Relaxed point defects in Ga2Zn2S5 (P1)

Each is one defect in a periodic cell, named by the atoms that it adds and removes. Nearby atoms may have rearranged, and its site needn't be the most stable one. Unless it was free, the lattice is the bulk crystal's, which may come from another functional.

Zn in place of one S atom (Ga18S44Zn19, charge -4), relaxed in r2SCAN:
81
Lattice="-8.6759 -4.8605 -0.0002 2.1084 -9.7198 -0.0001 -0.9681 -2.4815 17.8418" pbc="T T T"
S -1.04 -6.711 0.486
S -3.603 -11.487 0.584
S -7.557 -6.609 0.674
Ga -5.394 -6.292 1.195
Ga 1.141 -6.325 1.173
Ga -1.325 -11.349 1.315
Zn -2.144 -3.656 1.649
S -4.336 -8.154 1.735
S -6.665 -13.147 1.765
Ga -2.251 -7.579 2.216
Ga -4.584 -12.644 2.274
Ga 0.026 -3.027 2.304
S -7.231 -9.703 2.925
S -1.224 -9.54 2.946
S -5.43 -4.733 2.93
S -2.207 -5.551 3.342
S -4.423 -11.183 4.118
S -8.665 -6.268 4.138
Zn -0.113 -5.748 4.336
Zn -6.465 -5.886 4.637
Zn -2.239 -10.65 4.65
S 1.012 -7.748 5.221
S -5.289 -7.709 5.348
S -3.192 -2.9 5.337
Ga -2.809 -6.946 5.651
Ga -5.531 -12.052 5.853
Ga -1.033 -2.339 5.867
S 0.015 -4.351 6.443
S -4.34 -13.988 6.523
S -2.171 -9.382 6.614
Ga -0.018 -8.756 6.989
Ga -6.415 -8.658 7.005
Ga -4.21 -3.806 7.175
S -5.539 -10.671 7.691
S 1.048 -10.672 7.696
S -3.36 -5.731 7.866
Zn -1.144 -5.359 8.319
Zn -7.55 -5.348 8.333
Zn -3.336 -10.256 8.396
S 0.053 -7.345 8.769
S -6.461 -7.329 8.904
S -2.175 -12.167 9.01
S -1.068 -3.802 10.038
S -5.462 -13.56 10.077
S -3.256 -8.686 10.06
Ga -1.058 -8.378 10.49
Ga -7.598 -8.383 10.597
Ga -3.311 -13.26 10.66
S -0.013 -10.291 11.147
S -6.438 -10.207 11.186
S -4.343 -5.4 11.265
Zn -6.586 -14.555 11.811
Zn -2.138 -4.892 11.777
Zn -4.321 -9.569 11.89
S -1.004 -6.882 12.17
S -3.298 -11.712 12.449
S -7.626 -6.879 12.449
Zn -7.594 -11.119 12.949
Zn -1.039 -11.127 13.046
Zn -5.374 -6.306 13.102
S -6.516 -13.109 13.656
S -2.191 -3.5 13.723
S -4.335 -8.233 13.753
Ga -4.373 -12.597 14.349
Ga -8.723 -7.806 14.34
Ga -2.041 -7.226 14.654
S -1.177 -9.698 14.8
S -7.722 -9.779 14.876
S -5.45 -4.839 14.903
Zn -7.72 -14.122 15.543
Zn -5.483 -9.23 15.531
Zn -3.236 -4.43 15.82
S -6.638 -16.102 16.037
S -4.422 -11.207 16.065
Zn -2.183 -10.766 16.654
Zn -6.611 -5.878 16.809
Zn -0.198 -5.875 16.946
S -2.47 -6.257 16.958
S -7.553 -12.602 17.222
S -5.372 -7.742 17.262
S -1.176 -12.617 17.433

Zn in place of one S atom (Ga18S44Zn19, charge +1, atomic moments summing to 0.6 μB), loosely relaxed in r2SCAN:
81
Lattice="-8.6759 -4.8605 -0.0002 2.1084 -9.7198 -0.0001 -0.9681 -2.4815 17.8418" pbc="T T T"
S -3.501 -11.498 0.616
S -7.615 -6.652 0.641
S -1.189 -6.589 0.692
Zn -2.132 -4.036 0.688
Ga -1.229 -11.35 1.092
Ga 1.108 -6.324 1.248
Ga -5.424 -6.31 1.271
S -6.654 -13.124 1.795
S -4.411 -8.22 1.768
Ga -0.164 -3.111 2.158
Ga -4.563 -12.625 2.31
Ga -2.309 -7.844 2.336
S -1.113 -9.75 2.867
S -7.504 -9.682 2.982
S -5.413 -4.741 2.962
S -0.158 -1.531 3.996
S -4.473 -11.132 4.124
S -2.24 -6.307 4.102
Zn -6.639 -5.869 4.543
Zn -2.26 -10.698 4.594
Zn -0.03 -5.871 4.613
S -5.44 -7.765 5.293
S 1.066 -7.818 5.308
S -3.251 -2.936 5.283
Ga -5.49 -12.054 5.901
Ga -3.311 -7.176 5.887
Ga -1.116 -2.339 5.854
S -4.395 -14.057 6.484
S -2.191 -9.165 6.496
S 0.005 -4.321 6.498
Ga -6.46 -8.68 7.107
Ga 0.025 -8.694 7.124
Ga -4.292 -3.836 7.097
S -5.5 -10.66 7.728
S 0.99 -10.686 7.701
S -3.306 -5.802 7.72
Zn -3.297 -10.191 8.367
Zn -7.598 -5.355 8.363
Zn -1.098 -5.345 8.365
S -2.157 -12.158 8.91
S -6.442 -7.301 8.93
S 0.038 -7.303 8.941
S -5.468 -13.504 10.053
S -3.272 -8.635 10.077
S -1.081 -3.78 10.055
Ga -3.314 -13.2 10.604
Ga -7.603 -8.35 10.613
Ga -1.122 -8.334 10.64
S -6.49 -10.205 11.21
S -0.013 -10.198 11.206
S -4.309 -5.339 11.192
Zn -6.554 -14.47 11.817
Zn -4.364 -9.61 11.832
Zn -2.178 -4.752 11.803
S -3.279 -11.658 12.445
S -7.572 -6.799 12.433
S -1.09 -6.785 12.486
Zn -1.053 -11.052 13.041
Zn -5.356 -6.166 13.037
Zn -7.517 -11.061 13.056
S -6.492 -13.066 13.712
S -4.293 -8.16 13.718
S -2.102 -3.331 13.679
Ga -8.623 -7.685 14.331
Ga -4.342 -12.53 14.35
Ga -2.146 -7.692 14.376
S -1.129 -9.658 14.913
S -7.544 -9.629 14.892
S -5.423 -4.788 14.902
Zn -7.572 -14.077 15.612
Zn -5.323 -9.136 15.625
Zn -3.216 -4.233 15.57
S -6.587 -16.087 16.106
S -4.4 -11.167 16.114
S -2.149 -6.241 16.13
Zn -8.579 -10.687 16.802
Zn -2.245 -10.712 16.817
Zn -6.563 -5.841 16.803
S -7.516 -12.622 17.334
S -1.045 -12.58 17.352
S -5.233 -7.652 17.41

Zn in place of one S atom (Ga18S44Zn19, charge +3, atomic moments summing to 0.5 μB), loosely relaxed in r2SCAN:
81
Lattice="-8.6759 -4.8605 -0.0002 2.1084 -9.7198 -0.0001 -0.9681 -2.4815 17.8418" pbc="T T T"
S -3.466 -11.619 0.656
S -1.091 -6.747 0.709
S -7.674 -6.634 0.672
Ga -1.534 -10.688 1.075
Ga -5.494 -6.332 1.336
Ga 1.227 -6.257 1.268
S -4.391 -8.209 1.741
S -6.629 -13.098 1.8
Ga -0.125 -2.936 2.34
Ga -4.56 -12.668 2.443
Ga -2.387 -7.701 2.482
S -7.569 -9.624 2.99
S -1.135 -9.602 2.981
S -5.368 -4.76 2.991
S -4.465 -11.113 4.147
S -0.1 -1.403 4.111
S -2.253 -6.193 4.174
Zn -2.268 -10.699 4.708
Zn -6.554 -5.829 4.668
Zn -0.012 -5.839 4.69
S -5.423 -7.772 5.324
S 1.067 -7.797 5.328
S -3.216 -2.911 5.294
Ga -5.494 -12.035 5.941
Ga -3.318 -7.152 5.948
Ga -1.097 -2.307 5.926
S -4.372 -14.015 6.525
S -2.182 -9.134 6.524
S 0.01 -4.293 6.533
Ga -4.263 -3.805 7.121
Ga -6.45 -8.675 7.152
Ga 0.041 -8.676 7.16
S -5.497 -10.659 7.76
S 0.995 -10.663 7.756
S -3.308 -5.777 7.759
Zn -3.291 -10.201 8.388
Zn -7.584 -5.346 8.396
Zn -1.099 -5.333 8.4
S -2.135 -12.147 8.936
S -6.428 -7.288 8.955
S 0.058 -7.278 8.955
S -5.466 -13.477 10.057
S -3.274 -8.615 10.058
S -1.085 -3.752 10.069
Ga -3.311 -13.211 10.599
Ga -7.605 -8.353 10.613
Ga -1.118 -8.359 10.6
S -6.497 -10.215 11.197
S -0.009 -10.213 11.191
S -4.303 -5.351 11.179
Zn -6.556 -14.477 11.788
Zn -4.364 -9.632 11.778
Zn -2.184 -4.752 11.79
S -3.271 -11.66 12.438
S -7.578 -6.801 12.442
S -1.093 -6.798 12.447
Zn -7.533 -11.079 13.019
Zn -1.048 -11.081 13.007
Zn -5.354 -6.211 12.988
S -6.494 -13.072 13.692
S -4.302 -8.205 13.698
S -2.119 -3.355 13.708
Ga -4.347 -12.544 14.294
Ga -8.631 -7.688 14.313
Ga -2.141 -7.744 14.258
S -7.597 -9.668 14.881
S -1.089 -9.665 14.885
S -5.432 -4.815 14.868
Zn -5.375 -9.261 15.516
Zn -3.276 -4.263 15.546
Zn -7.533 -14.062 15.586
S -6.61 -16.097 16.113
S -4.369 -11.223 16.103
S -2.113 -6.269 16.05
Zn -2.196 -10.737 16.681
Zn -6.571 -5.818 16.688
Zn -8.541 -10.676 16.839
S -7.465 -12.601 17.324
S -5.392 -7.75 17.32
S -1.012 -12.621 17.376
Zn -3.171 -7.473 17.676

Zn in place of one Ga atom (Ga17S45Zn19, charge -1), relaxed in r2SCAN:
81
Lattice="-8.6759 -4.8605 -0.0002 2.1084 -9.7198 -0.0001 -0.9681 -2.4815 17.8418" pbc="T T T"
S -3.362 -11.533 0.62
S -7.657 -6.672 0.616
S -1.175 -6.677 0.624
Ga -1.135 -11.181 1.187
Ga -5.437 -6.317 1.195
Ga 1.048 -6.321 1.194
S -2.217 -3.352 1.748
S -6.61 -13.067 1.789
S -4.424 -8.208 1.786
Ga -4.506 -12.603 2.305
Ga -2.322 -7.748 2.308
Ga -0.128 -2.877 2.301
S -7.612 -9.62 2.914
S -1.126 -9.623 2.905
S -5.421 -4.761 2.915
S -4.443 -11.116 4.115
S -2.257 -6.265 4.12
S -0.053 -1.392 4.105
Zn -2.209 -10.729 4.593
Zn -6.531 -5.802 4.628
Zn -0.054 -5.815 4.603
S -5.401 -7.762 5.305
S 1.065 -7.76 5.308
S -3.2 -2.909 5.268
Ga -5.459 -12.074 5.883
Ga -3.265 -7.174 5.921
Ga -1.127 -2.312 5.851
S -4.38 -14.026 6.496
S -2.163 -9.186 6.499
S 0.021 -4.297 6.501
Ga -6.441 -8.676 7.099
Ga 0.037 -8.686 7.108
Zn -4.228 -3.806 7.12
S -5.487 -10.658 7.71
S 0.997 -10.664 7.711
S -3.283 -5.842 7.732
Zn -1.124 -5.37 8.331
Zn -7.579 -5.328 8.309
Zn -3.277 -10.22 8.37
S -6.444 -7.294 8.926
S 0.064 -7.306 8.936
S -2.147 -12.126 8.974
S -5.459 -13.521 10.048
S -1.073 -3.804 10.04
S -3.273 -8.635 10.061
Ga -3.299 -13.192 10.578
Ga -7.603 -8.355 10.593
Ga -1.117 -8.358 10.596
S -6.498 -10.22 11.182
S -0.011 -10.219 11.196
S -4.314 -5.349 11.19
Zn -6.55 -14.493 11.791
Zn -4.359 -9.644 11.794
Zn -2.176 -4.777 11.783
S -3.29 -11.679 12.445
S -7.58 -6.822 12.425
S -1.09 -6.82 12.425
Zn -7.539 -11.078 13.021
Zn -1.064 -11.082 13.025
Zn -5.35 -6.211 13.022
S -6.503 -13.08 13.673
S -4.314 -8.219 13.669
S -2.121 -3.363 13.666
Ga -4.349 -12.573 14.332
Ga -8.644 -7.717 14.319
Ga -2.159 -7.713 14.318
S -7.618 -9.686 14.869
S -1.137 -9.683 14.87
S -5.433 -4.825 14.875
Zn -7.592 -14.084 15.576
Zn -5.398 -9.219 15.579
Zn -3.21 -4.362 15.575
S -6.583 -16.08 16.067
S -4.399 -11.217 16.08
S -2.202 -6.357 16.066
Zn -8.719 -10.76 16.804
Zn -2.236 -10.756 16.803
Zn -6.532 -5.898 16.805
S -7.518 -12.63 17.298
S -1.028 -12.622 17.291
S -5.326 -7.764 17.299

Ga in place of one S atom (Ga19S44Zn18, charge +1), loosely relaxed in r2SCAN:
81
Lattice="-8.6759 -4.8605 -0.0002 2.1084 -9.7198 -0.0001 -0.9681 -2.4815 17.8418" pbc="T T T"
S -3.649 -11.467 0.558
S -7.562 -6.65 0.665
S -1.183 -6.599 0.704
Ga -2.066 -3.579 0.899
Ga -1.42 -11.257 0.983
Ga 1.102 -6.377 1.237
Ga -5.366 -6.283 1.243
S -6.664 -13.179 1.796
S -4.391 -8.2 1.784
Ga 0.055 -3.183 2.207
Ga -4.582 -12.638 2.306
Ga -2.282 -7.843 2.33
S -1.136 -9.796 2.824
S -5.369 -4.714 2.943
S -7.375 -9.772 3.009
S -0.073 -1.564 3.998
S -4.441 -11.164 4.138
S -2.181 -6.319 4.11
Zn -6.556 -5.875 4.539
Zn -2.227 -10.738 4.594
Zn 0.032 -5.906 4.627
S 1.106 -7.861 5.332
S -5.385 -7.782 5.301
S -3.195 -2.953 5.287
Ga -5.456 -12.073 5.918
Ga -3.26 -7.184 5.891
Ga -1.056 -2.358 5.852
S -2.152 -9.182 6.496
S -6.458 -4.352 6.485
S 0.048 -4.344 6.504
Ga -6.42 -8.691 7.112
Ga -4.249 -3.847 7.099
Ga 0.055 -8.714 7.152
S -5.474 -10.674 7.741
S 1.024 -10.711 7.706
S -3.283 -5.817 7.73
Zn -3.271 -10.198 8.365
Zn -7.571 -5.353 8.364
Zn -1.081 -5.347 8.366
S -2.137 -12.165 8.912
S -6.424 -7.305 8.932
S 0.045 -7.305 8.959
S -5.465 -13.497 10.045
S -1.078 -3.778 10.048
S -3.271 -8.634 10.069
Ga -3.312 -13.197 10.6
Ga -7.602 -8.349 10.605
Ga -1.129 -8.326 10.656
S -6.495 -10.204 11.21
S -0.02 -10.192 11.2
S -4.316 -5.339 11.188
Zn -6.559 -14.468 11.801
Zn -4.368 -9.602 11.825
Zn -2.186 -4.746 11.793
S -3.298 -11.654 12.439
S -7.584 -6.798 12.422
S -1.117 -6.773 12.512
Zn -7.537 -11.06 13.048
Zn -1.086 -11.016 13.033
Zn -5.372 -6.155 13.031
S -6.51 -13.063 13.692
S -4.312 -8.148 13.714
S -2.137 -3.305 13.653
Ga -4.37 -12.52 14.346
Ga -8.654 -7.687 14.308
Ga -2.188 -7.656 14.422
S -7.58 -9.629 14.88
S -1.15 -9.619 14.906
S -5.462 -4.78 14.895
Zn -3.268 -4.184 15.537
Zn -7.582 -14.064 15.596
Zn -5.366 -9.137 15.612
S -6.639 -16.096 16.085
S -4.429 -11.158 16.106
S -2.194 -6.17 16.179
Zn -8.599 -10.666 16.808
Zn -2.279 -10.649 16.799
Zn -6.612 -5.871 16.796
S -7.564 -12.62 17.324
S -1.107 -12.532 17.318
S -5.249 -7.647 17.364

Ga in place of one S atom (Ga19S44Zn18, charge +3), relaxed in r2SCAN:
81
Lattice="-8.6759 -4.8605 -0.0002 2.1084 -9.7198 -0.0001 -0.9681 -2.4815 17.8418" pbc="T T T"
S -3.511 -11.589 0.612
S -7.644 -6.658 0.628
Ga -2.179 -4.262 0.586
S -1.171 -6.655 0.651
Ga -1.511 -10.793 1.041
Ga 1.125 -6.35 1.172
Ga -5.408 -6.284 1.258
S -6.659 -13.131 1.806
S -4.418 -8.201 1.76
Ga -4.586 -12.636 2.396
Ga -2.358 -7.721 2.394
Ga 0.32 -2.891 2.441
S -1.142 -9.643 2.931
S -7.585 -9.736 2.975
S -5.397 -4.738 2.954
S -4.474 -11.104 4.13
S -2.254 -6.228 4.134
S -0.099 -1.406 4.086
Zn -2.271 -10.697 4.677
Zn -0.052 -5.871 4.73
Zn -6.517 -5.798 4.67
S -5.427 -7.766 5.313
S 1.072 -7.813 5.327
S -3.218 -2.922 5.27
Ga -5.492 -12.021 5.93
Ga -3.308 -7.159 5.925
Ga -1.109 -2.336 5.925
S -4.376 -14.01 6.515
S -2.186 -9.145 6.508
S 0.012 -4.299 6.528
Ga -6.443 -8.667 7.149
Ga -4.259 -3.806 7.111
Ga 0.032 -8.681 7.158
S 1.005 -10.669 7.729
S -3.304 -5.782 7.736
S -5.496 -10.652 7.752
Zn -3.286 -10.201 8.388
Zn -7.581 -5.344 8.4
Zn -1.101 -5.347 8.41
S -2.133 -12.152 8.924
S -6.43 -7.289 8.951
S 0.058 -7.289 8.953
S -5.465 -13.474 10.052
S -3.272 -8.618 10.057
S -1.083 -3.757 10.06
Ga -3.309 -13.213 10.6
Ga -7.604 -8.357 10.616
Ga -1.119 -8.357 10.617
S -6.497 -10.219 11.196
S -0.005 -10.216 11.181
S -4.3 -5.352 11.173
Zn -6.553 -14.481 11.786
Zn -4.363 -9.636 11.78
Zn -2.175 -4.768 11.786
S -3.27 -11.667 12.434
S -7.571 -6.804 12.436
S -1.092 -6.807 12.459
Zn -7.533 -11.075 13.028
Zn -1.046 -11.078 13.002
Zn -5.348 -6.203 12.994
S -6.492 -13.075 13.684
S -4.301 -8.202 13.687
S -2.114 -3.354 13.685
Ga -4.344 -12.556 14.299
Ga -8.63 -7.702 14.301
Ga -2.155 -7.735 14.3
S -7.554 -9.652 14.889
S -1.098 -9.669 14.878
S -5.41 -4.813 14.873
Zn -5.314 -9.225 15.549
Zn -3.221 -4.291 15.538
Zn -7.538 -14.076 15.566
S -6.604 -16.11 16.099
S -4.391 -11.232 16.104
S -2.148 -6.304 16.091
Zn -2.238 -10.691 16.686
Zn -6.56 -5.86 16.685
Zn -8.588 -10.73 16.75
S -7.48 -12.625 17.319
S -1.037 -12.598 17.349
S -5.281 -7.701 17.337

Ga in place of one S atom (Ga19S44Zn18, charge +5), relaxed in r2SCAN:
81
Lattice="-8.6759 -4.8605 -0.0002 2.1084 -9.7198 -0.0001 -0.9681 -2.4815 17.8418" pbc="T T T"
S -3.509 -11.626 0.653
S -1.118 -6.753 0.693
S -7.63 -6.622 0.717
Ga -1.639 -10.595 1.047
Ga -7.379 -11.118 1.186
Ga -5.413 -6.271 1.377
S -4.413 -8.21 1.697
S -6.654 -13.098 1.797
Ga -4.593 -12.626 2.477
Ga -8.092 -7.676 2.64
Ga -2.469 -7.712 2.589
S -7.614 -9.758 3.023
S -1.167 -9.569 2.963
S -5.359 -4.703 3.001
S -4.474 -11.068 4.153
S -8.718 -6.196 4.158
S -2.287 -6.151 4.192
Zn -2.274 -10.686 4.74
Zn -0.07 -5.886 4.819
Zn -6.461 -5.734 4.787
S 1.074 -7.817 5.334
S -5.421 -7.746 5.332
S -3.195 -2.886 5.297
Ga -5.499 -12.006 5.955
Ga -3.317 -7.151 5.99
Ga -1.091 -2.319 5.979
S -2.187 -9.13 6.538
S -4.359 -13.965 6.576
S 0.015 -4.287 6.56
Ga -4.237 -3.768 7.149
Ga -6.443 -8.653 7.172
Ga 0.036 -8.671 7.177
S 0.997 -10.655 7.768
S -5.52 -10.644 7.769
S -3.32 -5.762 7.776
Zn -3.318 -10.185 8.404
Zn -7.587 -5.34 8.432
Zn -1.116 -5.341 8.436
S -2.117 -12.104 8.946
S -6.42 -7.271 8.968
S 0.068 -7.271 8.964
S -5.468 -13.447 10.058
S -3.282 -8.581 10.05
S -1.094 -3.738 10.074
Ga -3.306 -13.212 10.572
Ga -7.611 -8.359 10.6
Ga -1.12 -8.375 10.581
S -6.509 -10.22 11.194
S -0.001 -10.219 11.178
S -4.305 -5.351 11.162
Zn -4.366 -9.657 11.721
Zn -6.552 -14.478 11.765
Zn -2.193 -4.756 11.776
S -3.265 -11.661 12.411
S -7.593 -6.808 12.438
S -1.085 -6.795 12.441
Zn -5.379 -6.215 12.942
Zn -7.528 -11.093 13.007
Zn -1.04 -11.12 12.963
S -6.488 -13.077 13.677
S -4.319 -8.209 13.658
S -2.12 -3.378 13.718
Ga -4.346 -12.537 14.243
Ga -2.147 -7.808 14.165
Ga -8.639 -7.677 14.297
S -5.419 -4.8 14.828
S -7.632 -9.676 14.899
S -1.066 -9.683 14.86
Zn -5.394 -9.334 15.395
Zn -7.504 -14.087 15.54
Zn -3.305 -4.213 15.543
S -6.608 -16.126 16.137
S -4.379 -11.245 16.089
S -2.135 -6.314 16.06
Zn -2.19 -10.79 16.584
Zn -6.606 -5.7 16.607
Zn -8.489 -10.678 16.856
S -5.422 -7.739 17.244
S -7.415 -12.6 17.278
S -1.023 -12.616 17.404
Ga -3.222 -7.684 17.458

Ga in place of one S atom (Ga19S44Zn18, charge -1), relaxed in r2SCAN:
81
Lattice="-8.6759 -4.8605 -0.0002 2.1084 -9.7198 -0.0001 -0.9681 -2.4815 17.8418" pbc="T T T"
S -3.533 -11.437 0.578
S -1.123 -6.675 0.606
S -7.605 -6.642 0.617
Ga -5.427 -6.276 1.174
Ga 1.104 -6.326 1.245
Ga -1.177 -11.402 1.251
S -6.653 -13.128 1.798
S -4.394 -8.144 1.783
Ga -2.598 -4.108 1.837
Ga -4.561 -12.594 2.233
Ga -0.259 -3.058 2.182
Ga -2.29 -7.72 2.298
S -1.131 -9.59 2.9
S -5.457 -4.729 2.933
S -7.406 -9.673 2.961
S -4.428 -11.133 4.108
S -2.229 -6.183 4.131
S -0.081 -1.426 4.101
Zn 0.026 -5.834 4.536
Zn -2.228 -10.652 4.551
Zn -6.584 -5.853 4.561
S 1.094 -7.794 5.314
S -5.378 -7.75 5.31
S -3.193 -2.88 5.296
Ga -5.451 -12.042 5.864
Ga -3.232 -7.163 5.885
Ga -1.045 -2.297 5.874
S -4.338 -14.027 6.502
S -2.142 -9.179 6.519
S 0.051 -4.307 6.503
Ga -6.417 -8.676 7.094
Ga 0.066 -8.69 7.114
Ga -4.238 -3.81 7.087
S -5.468 -10.663 7.718
S 1.02 -10.669 7.749
S -3.283 -5.779 7.736
Zn -7.561 -5.334 8.349
Zn -1.074 -5.329 8.34
Zn -3.268 -10.196 8.352
S -2.131 -12.15 8.924
S -6.422 -7.292 8.924
S 0.056 -7.29 8.93
S -5.449 -13.498 10.049
S -3.262 -8.636 10.049
S -1.066 -3.781 10.047
Ga -3.298 -13.198 10.603
Ga -7.592 -8.337 10.602
Ga -1.11 -8.335 10.608
S -6.489 -10.205 11.173
S -0.007 -10.203 11.179
S -4.305 -5.347 11.173
Zn -6.55 -14.478 11.801
Zn -4.359 -9.617 11.8
Zn -2.171 -4.765 11.792
S -3.276 -11.663 12.418
S -7.57 -6.805 12.416
S -1.085 -6.805 12.425
Zn -7.528 -11.066 13.02
Zn -1.044 -11.063 13.026
Zn -5.341 -6.195 13.025
S -6.495 -13.065 13.669
S -4.288 -8.191 13.66
S -2.117 -3.349 13.651
Ga -4.343 -12.554 14.338
Ga -8.645 -7.705 14.323
Ga -2.138 -7.699 14.351
S -7.606 -9.665 14.849
S -1.141 -9.679 14.868
S -5.442 -4.809 14.862
Zn -7.607 -14.071 15.587
Zn -5.396 -9.164 15.567
Zn -3.225 -4.316 15.58
S -6.61 -16.072 16.06
S -4.395 -11.165 16.056
S -2.166 -6.297 16.062
Zn -2.216 -10.806 16.832
Zn -8.67 -10.714 16.836
Zn -6.588 -5.837 16.835
S -1.056 -12.663 17.325
S -7.527 -12.624 17.299
S -5.302 -7.683 17.274

Ga in place of one S atom (Ga19S44Zn18, charge -3), loosely relaxed in r2SCAN:
81
Lattice="-8.6759 -4.8605 -0.0002 2.1084 -9.7198 -0.0001 -0.9681 -2.4815 17.8418" pbc="T T T"
S -3.532 -11.442 0.604
S -7.592 -6.617 0.572
S -1.148 -6.643 0.597
Ga -5.431 -6.257 1.186
Ga -1.133 -11.375 1.251
Ga 1.07 -6.317 1.256
S -6.645 -13.11 1.771
S -4.411 -8.128 1.788
Ga -2.497 -3.954 2.015
Ga -0.212 -2.925 2.234
Ga -4.561 -12.577 2.284
Ga -2.307 -7.685 2.306
S -1.138 -9.535 2.832
S -5.426 -4.705 2.902
S -7.419 -9.679 2.958
S -8.466 -6.181 4.044
S -4.365 -11.172 4.16
S -2.204 -6.277 4.177
Zn -2.077 -10.797 4.474
S -2.841 -2.978 4.489
Zn 0.035 -5.845 4.561
Zn -6.366 -5.749 4.726
S -5.306 -7.77 5.323
S 1.1 -7.805 5.336
Ga -1.01 -2.279 5.596
Ga -5.416 -12.133 5.909
Ga -3.165 -7.226 5.989
S 0.077 -4.288 6.448
S -2.139 -9.328 6.513
S -4.32 -14.017 6.596
Ga -3.928 -3.369 6.932
Ga 0.04 -8.783 7.087
Ga -6.405 -8.692 7.063
S 0.976 -10.791 7.609
S -5.468 -10.668 7.721
S -3.227 -5.774 7.693
Zn -7.623 -5.368 8.285
Zn -1.069 -5.386 8.258
Zn -3.273 -10.256 8.437
S 0.06 -7.364 8.906
S -6.446 -7.311 8.916
S -2.167 -12.035 9.307
S -1.069 -3.846 10.017
S -5.524 -13.567 10.069
S -3.308 -8.576 10.069
Ga -7.609 -8.363 10.571
Ga -1.144 -8.347 10.586
Ga -3.398 -13.175 10.682
S -6.501 -10.219 11.19
S -0.035 -10.19 11.237
S -4.387 -5.346 11.23
Zn -2.232 -4.776 11.747
Zn -6.582 -14.488 11.843
Zn -4.366 -9.614 11.809
S -7.617 -6.835 12.42
S -1.117 -6.805 12.419
S -3.387 -11.652 12.568
Zn -7.564 -11.079 13.018
Zn -1.135 -11.084 13.024
Zn -5.411 -6.19 13.063
S -2.158 -3.36 13.626
S -6.548 -13.069 13.716
S -4.335 -8.185 13.688
Ga -8.688 -7.722 14.311
Ga -2.174 -7.695 14.338
Ga -4.414 -12.531 14.445
S -7.62 -9.668 14.845
S -1.196 -9.683 14.869
S -5.505 -4.807 14.907
Zn -3.266 -4.33 15.548
Zn -7.673 -14.083 15.601
Zn -5.415 -9.173 15.606
S -6.643 -16.077 16.043
S -2.185 -6.294 16.049
S -4.456 -11.17 16.182
Zn -8.69 -10.712 16.833
Zn -2.242 -10.794 16.863
Zn -6.627 -5.842 16.873
S -1.062 -12.653 17.27
S -7.56 -12.624 17.295
S -5.32 -7.67 17.276

Ga in place of one S atom (Ga19S44Zn18, charge +2, atomic moments summing to 0.6 μB), loosely relaxed in r2SCAN:
81
Lattice="-8.6759 -4.8605 -0.0002 2.1084 -9.7198 -0.0001 -0.9681 -2.4815 17.8418" pbc="T T T"
S -3.564 -11.522 0.597
S -7.611 -6.638 0.638
S -1.194 -6.561 0.692
Ga -2.13 -3.952 0.675
Ga -1.374 -11.164 1.03
Ga 1.117 -6.333 1.222
Ga -5.405 -6.292 1.279
S -6.668 -13.135 1.794
S -4.407 -8.21 1.758
Ga 0.026 -3.071 2.239
Ga -4.589 -12.633 2.352
Ga -2.321 -7.802 2.355
S -1.129 -9.74 2.855
S -7.486 -9.722 2.994
S -5.406 -4.733 2.964
S -0.131 -1.508 3.998
S -4.468 -11.124 4.13
S -2.226 -6.291 4.114
Zn -2.253 -10.7 4.617
Zn -6.595 -5.855 4.592
Zn -0.017 -5.881 4.664
S -5.417 -7.769 5.292
S 1.082 -7.83 5.319
S -3.228 -2.934 5.273
Ga -5.478 -12.05 5.918
Ga -3.294 -7.179 5.906
Ga -1.1 -2.342 5.863
S -4.376 -14.049 6.49
S -2.176 -9.17 6.496
S 0.019 -4.316 6.504
Ga -6.441 -8.678 7.114
Ga 0.038 -8.697 7.144
Ga -4.268 -3.829 7.1
S -5.488 -10.659 7.736
S 1.007 -10.691 7.701
S -3.298 -5.799 7.724
Zn -3.28 -10.202 8.373
Zn -7.582 -5.352 8.371
Zn -1.09 -5.349 8.372
S -2.136 -12.161 8.915
S -6.431 -7.3 8.931
S 0.048 -7.301 8.952
S -5.463 -13.495 10.048
S -3.27 -8.629 10.067
S -1.077 -3.776 10.05
Ga -3.309 -13.205 10.601
Ga -7.599 -8.355 10.608
Ga -1.122 -8.344 10.64
S -6.492 -10.212 11.208
S -0.009 -10.204 11.199
S -4.307 -5.346 11.185
Zn -6.552 -14.472 11.802
Zn -4.364 -9.614 11.811
Zn -2.179 -4.756 11.789
S -3.274 -11.654 12.443
S -7.565 -6.797 12.429
S -1.098 -6.784 12.497
Zn -7.524 -11.067 13.047
Zn -1.052 -11.054 13.03
Zn -5.352 -6.171 13.025
S -6.494 -13.069 13.705
S -4.299 -8.169 13.72
S -2.104 -3.332 13.673
Ga -4.346 -12.529 14.332
Ga -8.623 -7.684 14.308
Ga -2.16 -7.703 14.367
S -1.13 -9.655 14.917
S -7.544 -9.629 14.888
S -5.415 -4.786 14.898
Zn -3.219 -4.218 15.544
Zn -7.561 -14.075 15.595
Zn -5.321 -9.167 15.608
S -6.603 -16.099 16.101
S -4.402 -11.189 16.123
S -2.145 -6.229 16.153
Zn -8.55 -10.678 16.788
Zn -2.258 -10.671 16.789
Zn -6.572 -5.851 16.752
S -7.509 -12.619 17.327
S -1.05 -12.562 17.347
S -5.232 -7.649 17.394
